Relaxed point defects in CuPdS2 (P42/mmc)

Each is one defect in a periodic cell, named by the atoms that it adds and removes. Nearby atoms may have rearranged, and its site needn't be the most stable one. Unless it was free, the lattice is the bulk crystal's, which may come from another functional.

One Cu vacancy (Cu15Pd16S32), relaxed in r2SCAN:
63
Lattice="7.0252 7.0252 0 -7.0252 7.0252 0 0 0 11.7359" pbc="T T T"
Pd -5.277 5.307 0.009
Pd -1.758 5.28 0.025
Pd 1.758 5.28 0.025
Pd 5.277 5.307 0.009
Pd -5.277 8.743 0.009
Pd 5.277 8.743 0.009
Pd -1.758 8.771 0.025
Pd 1.758 8.771 0.025
S 0 1.62 1.525
S 0 12.43 1.525
S 0 5.233 1.567
S -3.526 5.284 1.554
S 3.526 5.284 1.554
S -3.526 8.767 1.554
S 0 8.818 1.567
S 3.526 8.767 1.554
Cu 0 3.394 2.876
Cu -3.513 3.513 2.934
Cu 3.513 3.513 2.934
Cu 0 7.025 2.934
Cu 0 10.657 2.876
Cu -3.631 7.025 2.992
Cu 3.631 7.025 2.992
S -1.742 3.499 4.314
S 1.742 3.499 4.314
S -5.405 7.025 4.343
S -1.792 7.025 4.301
S 1.792 7.025 4.301
S 5.405 7.025 4.343
S -1.742 10.551 4.314
S 1.742 10.551 4.314
Pd -1.745 5.267 5.843
Pd 1.745 5.267 5.843
Pd -1.745 8.783 5.843
Pd 1.745 8.783 5.843
Pd -1.718 1.748 5.859
Pd 1.718 1.748 5.859
Pd -1.718 12.302 5.859
Pd 1.718 12.302 5.859
S -1.753 3.52 7.398
S 1.753 3.52 7.398
S -5.271 7.025 7.4
S -1.752 7.025 7.383
S 1.752 7.025 7.383
S 5.271 7.025 7.4
S -1.753 10.531 7.398
S 1.753 10.531 7.398
Cu 0 0 8.802
Cu -3.513 3.513 8.802
Cu 0 3.519 8.812
Cu 3.513 3.513 8.802
Cu -3.506 7.025 8.792
Cu 0 7.025 8.802
Cu 3.506 7.025 8.792
Cu 0 10.531 8.812
S 0 1.754 10.204
S -3.505 5.272 10.205
S 0 5.274 10.22
S 3.505 5.272 10.205
S -3.505 8.779 10.205
S 0 8.777 10.22
S 3.505 8.779 10.205
S 0 12.296 10.204
